Relaxed structures from a DFT study of CO adsorbed on hydroxylated α-Al2O3(0001), with 15.3 bridging OH per nm²

They can include metastable forms and reference structures, such as a clean host or a free molecule. Learned potentials proposed many of the starting structures, and made any amorphous part.

A slab (Al49CH21O85), relaxed in r2SCAN+rVV10 with the first 35 atoms held:
156
Lattice="12.5758 0 0 -6.2879 10.891 0 0 0 24" pbc="T T F"
Al 0.001 0 5
Al 8.085 1.556 5
Al 3.594 3.112 5
Al -0.897 4.668 5
Al 7.187 6.224 5
Al 2.696 7.78 5
Al -1.796 9.335 5
O 11.002 0.59 5.137
O 1.299 1.069 5.137
O 3.871 1.453 5.137
O 6.511 2.146 5.137
O 9.383 2.625 5.137
O -0.621 3.009 5.137
O 2.019 3.702 5.137
O 4.892 4.181 5.137
O 7.464 4.565 5.137
O -2.472 5.258 5.137
O 0.401 5.737 5.137
O 2.972 6.121 5.137
O 5.612 6.814 5.137
O -4.091 7.293 5.137
O -1.519 7.677 5.137
O 1.121 8.369 5.137
O 3.994 8.848 5.137
O 6.565 9.233 5.137
O -3.37 9.925 5.137
O -0.498 10.404 5.137
O 2.074 10.789 5.137
Al 5.391 1.038 6.002
Al 0.899 2.594 6.002
Al 8.984 4.149 6.002
Al 4.492 5.705 6.002
Al 0.001 7.261 6.002
Al -4.49 8.817 6.002
Al 3.594 10.373 6.002
Al 2.696 0.519 6.281
Al 10.78 2.075 6.281
Al 6.289 3.631 6.281
Al 1.797 5.187 6.281
Al -2.694 6.743 6.281
Al 5.39 8.298 6.281
Al 0.899 9.854 6.281
O 4.276 0.066 7.281
O 6.789 0.559 7.278
O 9.598 0.933 7.279
O -0.216 1.621 7.281
O 2.297 2.115 7.278
O 5.106 2.489 7.279
O 7.868 3.177 7.28
O 10.382 3.671 7.278
O 0.615 4.045 7.279
O 3.377 4.733 7.281
O 5.89 5.227 7.278
O 8.7 5.601 7.279
O -1.114 6.289 7.281
O 1.399 6.783 7.279
O 4.208 7.157 7.279
O 6.97 7.845 7.28
O -3.092 8.338 7.278
O -0.283 8.712 7.279
O 2.479 9.401 7.281
O 4.992 9.894 7.278
O -4.774 10.268 7.278
Al -6.286 10.89 8.149
Al 8.086 1.555 8.151
Al 3.595 3.11 8.151
Al -0.897 4.667 8.152
Al 7.188 6.222 8.151
Al 2.696 7.778 8.151
Al -1.795 9.334 8.151
Al 5.388 1.038 8.611
Al 0.896 2.595 8.611
Al 8.98 4.151 8.611
Al 4.489 5.706 8.611
Al -0.002 7.262 8.612
Al -4.493 8.817 8.611
Al 3.59 10.374 8.611
O 8.36 0.121 9.464
O 11.185 0.477 9.47
O 1.114 0.964 9.464
O 3.869 1.677 9.463
O 6.694 2.034 9.467
O 9.196 2.52 9.464
O -0.624 3.233 9.463
O 2.202 3.59 9.469
O 4.705 4.076 9.466
O 7.461 4.789 9.463
O -2.288 5.146 9.467
O 0.214 5.632 9.467
O 2.971 6.345 9.464
O 5.796 6.702 9.468
O 8.298 7.188 9.466
O -1.521 7.9 9.464
O 1.305 8.258 9.469
O 3.808 8.745 9.467
O 6.564 9.456 9.462
O -3.186 9.813 9.468
O -0.684 10.3 9.466
Al 2.698 0.518 10.387
Al 10.777 2.074 10.386
Al 6.289 3.629 10.386
Al 1.798 5.186 10.387
Al -2.694 6.741 10.387
Al 5.391 8.297 10.385
Al 0.9 9.853 10.388
Al 12.558 0.018 10.717
Al 8.063 1.576 10.722
Al 3.571 3.132 10.723
Al -0.921 4.687 10.724
Al 7.164 6.243 10.722
Al 2.673 7.801 10.723
Al -1.818 9.355 10.722
O 6.938 0.444 11.61
H 4.823 0.6 11.649
O 9.604 1.105 11.571
O -0.414 1.547 11.615
O 2.447 2 11.61
H 0.336 2.167 11.636
O 5.113 2.655 11.567
O 7.661 3.098 11.626
O -2.05 3.556 11.604
H 8.415 3.712 11.647
O 0.621 4.21 11.569
O 3.171 4.654 11.628
O 6.039 5.111 11.609
O 8.705 5.768 11.567
O -1.321 6.209 11.629
O 1.549 6.667 11.611
O 4.215 7.326 11.569
O 6.765 7.766 11.627
O -2.944 8.223 11.609
H 7.522 8.377 11.645
O -0.277 8.878 11.568
O 2.272 9.322 11.629
O 5.152 9.78 11.621
O -4.766 10.435 11.567
O -2.218 10.877 11.628
H 3.925 5.268 11.65
H -0.569 6.824 11.65
H 3.022 9.94 11.654
H 7.333 0.162 12.438
H 2.842 1.711 12.437
H 6.434 4.826 12.436
H 1.947 6.381 12.437
H -2.55 7.939 12.438
H 5.577 9.468 12.424
H 9.761 1.373 12.477
H 5.283 2.91 12.473
H -1.696 3.278 12.452
H 0.786 4.473 12.474
H 8.872 6.025 12.474
H 4.38 7.59 12.473
H -0.109 9.137 12.473
H -4.597 10.678 12.476
C 11.382 1.065 14.211
O 12.234 0.394 14.521

A slab (Al49CH21O85), relaxed in r2SCAN+rVV10 with the first 35 atoms held:
156
Lattice="12.5758 0 0 -6.2879 10.891 0 0 0 24" pbc="T T F"
Al 0.001 0 5
Al 8.085 1.556 5
Al 3.594 3.112 5
Al -0.897 4.668 5
Al 7.187 6.224 5
Al 2.696 7.78 5
Al -1.796 9.335 5
O 11.002 0.59 5.137
O 1.299 1.069 5.137
O 3.871 1.453 5.137
O 6.511 2.146 5.137
O 9.383 2.625 5.137
O -0.621 3.009 5.137
O 2.019 3.702 5.137
O 4.892 4.181 5.137
O 7.464 4.565 5.137
O -2.472 5.258 5.137
O 0.401 5.737 5.137
O 2.972 6.121 5.137
O 5.612 6.814 5.137
O -4.091 7.293 5.137
O -1.519 7.677 5.137
O 1.121 8.369 5.137
O 3.994 8.848 5.137
O 6.565 9.233 5.137
O -3.37 9.925 5.137
O -0.498 10.404 5.137
O 2.074 10.789 5.137
Al 5.391 1.038 6.002
Al 0.899 2.594 6.002
Al 8.984 4.149 6.002
Al 4.492 5.705 6.002
Al 0.001 7.261 6.002
Al -4.49 8.817 6.002
Al 3.594 10.373 6.002
Al 2.696 0.519 6.281
Al 10.78 2.075 6.281
Al 6.289 3.631 6.281
Al 1.797 5.187 6.281
Al -2.694 6.742 6.281
Al 5.39 8.299 6.281
Al 0.899 9.854 6.28
O 4.275 0.066 7.281
O 6.789 0.559 7.278
O 9.598 0.933 7.279
O -0.216 1.622 7.28
O 2.297 2.115 7.278
O 5.106 2.489 7.279
O 7.868 3.177 7.281
O 10.382 3.671 7.278
O 0.615 4.045 7.279
O 3.377 4.733 7.281
O 5.891 5.227 7.278
O 8.699 5.601 7.279
O -1.114 6.289 7.28
O 1.399 6.782 7.278
O 4.208 7.156 7.279
O 6.97 7.845 7.281
O -3.092 8.338 7.278
O -0.283 8.712 7.279
O 2.479 9.4 7.28
O 4.992 9.894 7.278
O -4.774 10.268 7.279
Al -1.795 9.334 8.149
Al 0.001 -0.001 8.15
Al 8.086 1.554 8.151
Al 3.594 3.111 8.152
Al -0.897 4.666 8.151
Al 7.187 6.222 8.151
Al 2.697 7.778 8.151
Al 5.387 1.038 8.612
Al 0.896 2.594 8.611
Al 8.98 4.15 8.611
Al 4.489 5.706 8.612
Al -0.001 7.261 8.611
Al -4.494 8.818 8.611
Al 3.591 10.373 8.611
O 8.36 0.121 9.463
O 11.185 0.478 9.467
O 1.111 0.964 9.464
O 3.868 1.676 9.464
O 6.694 2.034 9.469
O 9.196 2.52 9.466
O -0.623 3.233 9.463
O 2.203 3.59 9.467
O 4.705 4.076 9.467
O 7.462 4.789 9.464
O -2.289 5.146 9.467
O 0.214 5.632 9.466
O 2.97 6.344 9.464
O 5.796 6.701 9.468
O 8.299 7.189 9.467
O -1.521 7.9 9.462
O 1.305 8.257 9.467
O 3.807 8.744 9.466
O 6.563 9.456 9.463
O -3.187 9.811 9.47
O -0.684 10.299 9.465
Al 2.693 0.518 10.387
Al 10.78 2.073 10.386
Al 6.289 3.63 10.387
Al 1.798 5.185 10.387
Al -2.694 6.741 10.384
Al 5.391 8.297 10.387
Al 0.901 9.853 10.387
Al 12.554 0.02 10.722
Al 8.062 1.577 10.723
Al 3.571 3.131 10.724
Al -0.921 4.687 10.722
Al 7.164 6.245 10.723
Al 2.673 7.799 10.722
Al -1.815 9.353 10.719
O 6.938 0.443 11.61
H 4.826 0.609 11.64
O 9.604 1.099 11.567
O -0.424 1.542 11.626
O 2.442 2 11.605
H 0.33 2.155 11.647
O 5.112 2.654 11.569
O 7.662 3.098 11.628
O -2.046 3.555 11.609
O 0.62 4.212 11.567
O 3.17 4.652 11.629
O 6.04 5.111 11.611
O 8.706 5.77 11.568
O -1.319 6.21 11.627
O 1.548 6.667 11.609
H -0.562 6.82 11.645
O 4.214 7.322 11.568
O 6.763 7.766 11.629
O -2.933 8.222 11.621
O -0.275 8.879 11.566
O 2.273 9.321 11.628
O 5.14 9.779 11.609
H 3.026 9.935 11.649
O -4.77 10.439 11.57
O -2.212 10.88 11.619
H 8.415 3.712 11.65
H 3.922 5.268 11.65
H 7.513 8.384 11.654
H 7.332 0.155 12.436
H -1.651 3.27 12.436
H 6.438 4.826 12.437
H 1.941 6.382 12.437
H -2.503 7.906 12.42
H 5.536 9.498 12.438
H 9.774 1.354 12.473
H 2.799 1.721 12.451
H 5.276 2.918 12.474
H 0.787 4.468 12.474
H 8.87 6.034 12.473
H 4.383 7.58 12.473
H -0.104 9.12 12.476
H -4.615 10.706 12.477
C -3.071 10.306 14.212
O -2.231 9.62 14.523

A slab (Al49CH21O85), relaxed in r2SCAN+rVV10 with the first 35 atoms held:
156
Lattice="12.5758 0 0 -6.2879 10.891 0 0 0 24" pbc="T T F"
Al 0.001 0 5
Al 8.085 1.556 5
Al 3.594 3.112 5
Al -0.897 4.668 5
Al 7.187 6.224 5
Al 2.696 7.78 5
Al -1.796 9.335 5
O 11.002 0.59 5.137
O 1.299 1.069 5.137
O 3.871 1.453 5.137
O 6.511 2.146 5.137
O 9.383 2.625 5.137
O -0.621 3.009 5.137
O 2.019 3.702 5.137
O 4.892 4.181 5.137
O 7.464 4.565 5.137
O -2.472 5.258 5.137
O 0.401 5.737 5.137
O 2.972 6.121 5.137
O 5.612 6.814 5.137
O -4.091 7.293 5.137
O -1.519 7.677 5.137
O 1.121 8.369 5.137
O 3.994 8.848 5.137
O 6.565 9.233 5.137
O -3.37 9.925 5.137
O -0.498 10.404 5.137
O 2.074 10.789 5.137
Al 5.391 1.038 6.002
Al 0.899 2.594 6.002
Al 8.984 4.149 6.002
Al 4.492 5.705 6.002
Al 0.001 7.261 6.002
Al -4.49 8.817 6.002
Al 3.594 10.373 6.002
Al 2.696 0.519 6.281
Al 10.78 2.075 6.281
Al 6.289 3.631 6.281
Al 1.797 5.187 6.281
Al -2.694 6.743 6.281
Al 5.391 8.299 6.281
Al 0.899 9.854 6.28
O 4.275 0.066 7.281
O 6.789 0.559 7.278
O 9.598 0.933 7.278
O -0.216 1.621 7.281
O 2.297 2.115 7.278
O 5.107 2.489 7.279
O 7.868 3.177 7.281
O 10.382 3.671 7.278
O 0.615 4.045 7.279
O 3.377 4.733 7.28
O 5.891 5.227 7.278
O 8.699 5.601 7.279
O -1.115 6.289 7.281
O 1.399 6.783 7.278
O 4.208 7.157 7.279
O 6.97 7.845 7.281
O -3.092 8.338 7.278
O -0.283 8.713 7.279
O 2.479 9.401 7.28
O 4.992 9.894 7.278
O -4.774 10.268 7.279
Al 8.086 1.554 8.149
Al 3.594 3.111 8.151
Al -0.897 4.666 8.151
Al 7.187 6.222 8.152
Al 2.696 7.778 8.151
Al -1.795 9.334 8.151
Al -6.286 10.89 8.151
Al 5.387 1.039 8.611
Al 0.896 2.594 8.611
Al 8.98 4.15 8.611
Al 4.489 5.707 8.611
Al -0.002 7.262 8.611
Al -4.493 8.818 8.612
Al 3.592 10.373 8.611
O 8.36 0.12 9.462
O 11.186 0.478 9.468
O 1.112 0.965 9.466
O 3.868 1.677 9.464
O 6.694 2.032 9.47
O 9.198 2.519 9.465
O -0.623 3.233 9.463
O 2.203 3.59 9.467
O 4.704 4.076 9.464
O 7.461 4.789 9.464
O -2.289 5.146 9.469
O 0.214 5.632 9.466
O 2.97 6.345 9.463
O 5.796 6.702 9.467
O 8.299 7.188 9.467
O -1.521 7.901 9.464
O 1.304 8.258 9.468
O 3.807 8.744 9.466
O 6.564 9.456 9.464
O -3.186 9.813 9.469
O -0.684 10.301 9.467
Al 2.696 0.518 10.388
Al 10.782 2.074 10.387
Al 6.286 3.63 10.386
Al 1.798 5.185 10.386
Al -2.693 6.742 10.387
Al 5.391 8.297 10.387
Al 0.899 9.853 10.384
Al 12.554 0.02 10.722
Al 8.066 1.574 10.718
Al 3.572 3.132 10.722
Al -0.92 4.688 10.723
Al 7.164 6.243 10.724
Al 2.672 7.799 10.722
Al -1.818 9.357 10.723
O 6.948 0.444 11.621
O 9.606 1.1 11.566
O -0.422 1.542 11.628
O 2.446 2 11.61
H 0.332 2.156 11.649
O 5.112 2.66 11.57
O 7.67 3.103 11.617
O -2.045 3.555 11.61
H 8.42 3.723 11.637
O 0.621 4.211 11.567
O 3.17 4.654 11.626
O 6.034 5.112 11.604
H 3.924 5.267 11.647
O 8.706 5.766 11.569
O -1.321 6.21 11.628
O 1.548 6.667 11.609
O 4.214 7.324 11.567
O 6.763 7.765 11.629
O -2.942 8.223 11.611
O -0.276 8.882 11.569
O 2.274 9.322 11.627
O 5.141 9.779 11.61
H 3.03 9.933 11.645
O -4.768 10.434 11.568
O -2.219 10.877 11.63
H 4.819 0.605 11.654
H -0.567 6.824 11.65
H 7.516 8.38 11.65
H 7.374 0.131 12.423
H 2.841 1.718 12.438
H -1.65 3.268 12.437
H 1.943 6.382 12.436
H -2.545 7.937 12.437
H 5.535 9.494 12.437
H 9.776 1.342 12.476
H 5.269 2.927 12.477
H 0.791 4.467 12.473
H 6.39 4.833 12.451
H 8.871 6.028 12.474
H 4.381 7.58 12.474
H -0.112 9.145 12.473
H -4.6 10.692 12.473
C 6.871 2.588 14.213
O 7.722 1.914 14.52

A slab (Al49CH21O85), relaxed in r2SCAN+rVV10 with the first 35 atoms held:
156
Lattice="12.5758 0 0 -6.2879 10.891 0 0 0 24" pbc="T T F"
Al 0.001 0 5
Al 8.085 1.556 5
Al 3.594 3.112 5
Al -0.897 4.668 5
Al 7.187 6.224 5
Al 2.696 7.78 5
Al -1.796 9.335 5
O 11.002 0.59 5.137
O 1.299 1.069 5.137
O 3.871 1.453 5.137
O 6.511 2.146 5.137
O 9.383 2.625 5.137
O -0.621 3.009 5.137
O 2.019 3.702 5.137
O 4.892 4.181 5.137
O 7.464 4.565 5.137
O -2.472 5.258 5.137
O 0.401 5.737 5.137
O 2.972 6.121 5.137
O 5.612 6.814 5.137
O -4.091 7.293 5.137
O -1.519 7.677 5.137
O 1.121 8.369 5.137
O 3.994 8.848 5.137
O 6.565 9.233 5.137
O -3.37 9.925 5.137
O -0.498 10.404 5.137
O 2.074 10.789 5.137
Al 5.391 1.038 6.002
Al 0.899 2.594 6.002
Al 8.984 4.149 6.002
Al 4.492 5.705 6.002
Al 0.001 7.261 6.002
Al -4.49 8.817 6.002
Al 3.594 10.373 6.002
Al 2.696 0.519 6.281
Al 10.78 2.075 6.281
Al 6.289 3.631 6.281
Al 1.798 5.187 6.281
Al -2.694 6.743 6.281
Al 5.39 8.299 6.281
Al 0.899 9.854 6.281
O 4.276 0.066 7.281
O 6.789 0.559 7.278
O 9.598 0.933 7.279
O -0.216 1.621 7.28
O 2.298 2.115 7.278
O 5.107 2.489 7.279
O 7.869 3.177 7.281
O 10.382 3.671 7.278
O 0.615 4.045 7.278
O 3.377 4.733 7.281
O 5.891 5.227 7.278
O 8.7 5.6 7.279
O -1.115 6.289 7.281
O 1.399 6.783 7.278
O 4.208 7.156 7.279
O 6.97 7.845 7.28
O -3.092 8.339 7.278
O -0.283 8.712 7.279
O 2.479 9.401 7.281
O 4.992 9.895 7.278
O -4.775 10.268 7.279
Al -0.897 4.666 8.149
Al 8.086 1.555 8.151
Al 3.595 3.111 8.151
Al 7.187 6.223 8.151
Al 2.696 7.778 8.151
Al -1.795 9.334 8.151
Al -6.286 10.89 8.151
Al 5.388 1.038 8.612
Al 0.897 2.594 8.611
Al 8.98 4.151 8.611
Al 4.489 5.706 8.612
Al -0.002 7.262 8.611
Al -4.494 8.818 8.611
Al 3.591 10.373 8.611
O 8.361 0.122 9.464
O 11.185 0.479 9.468
O 1.112 0.965 9.466
O 3.869 1.677 9.464
O 6.695 2.034 9.468
O 9.197 2.522 9.467
O -0.623 3.232 9.462
O 2.203 3.59 9.468
O 4.706 4.076 9.466
O 7.462 4.788 9.464
O -2.288 5.144 9.469
O 0.215 5.631 9.464
O 2.97 6.345 9.464
O 5.796 6.701 9.467
O 8.298 7.188 9.463
O -1.522 7.901 9.463
O 1.304 8.257 9.469
O 3.807 8.744 9.466
O 6.563 9.457 9.463
O -3.187 9.814 9.467
O -0.684 10.3 9.467
Al 2.696 0.518 10.387
Al 10.78 2.074 10.385
Al 6.289 3.63 10.388
Al 1.8 5.186 10.387
Al -2.697 6.742 10.385
Al 5.391 8.297 10.386
Al 0.9 9.853 10.387
Al 12.553 0.02 10.722
Al 8.063 1.577 10.723
Al 3.572 3.132 10.722
Al -0.916 4.686 10.717
Al 7.165 6.244 10.723
Al 2.673 7.8 10.723
Al -1.819 9.355 10.724
O 6.939 0.444 11.611
O 9.605 1.103 11.569
O -0.421 1.543 11.627
O 2.446 2 11.61
H 0.335 2.154 11.646
O 5.113 2.655 11.568
O 7.662 3.098 11.629
O -2.035 3.557 11.62
O 0.623 4.212 11.567
O 3.171 4.654 11.628
O 6.04 5.112 11.61
H 3.924 5.268 11.649
O 8.706 5.772 11.571
O -1.312 6.216 11.613
O 1.548 6.667 11.61
H -0.562 6.836 11.634
O 4.215 7.323 11.567
O 6.763 7.766 11.626
O -2.949 8.224 11.603
H 7.518 8.379 11.647
O -0.277 8.878 11.569
O 2.273 9.321 11.628
O 5.141 9.779 11.609
O -4.769 10.436 11.568
O -2.22 10.877 11.629
H 4.821 0.601 11.65
H 8.412 3.716 11.654
H 3.027 9.935 11.65
H 7.337 0.158 12.437
H 2.84 1.715 12.437
H -1.612 3.247 12.425
H 6.434 4.83 12.439
H 1.941 6.38 12.438
H 5.536 9.493 12.436
H 9.77 1.365 12.474
H 5.281 2.913 12.473
H 0.792 4.456 12.476
H 8.866 6.039 12.478
H 4.384 7.578 12.473
H -2.598 7.947 12.452
H -0.113 9.142 12.474
H -4.603 10.694 12.474
C -2.052 5.789 14.21
O -1.183 5.144 14.528
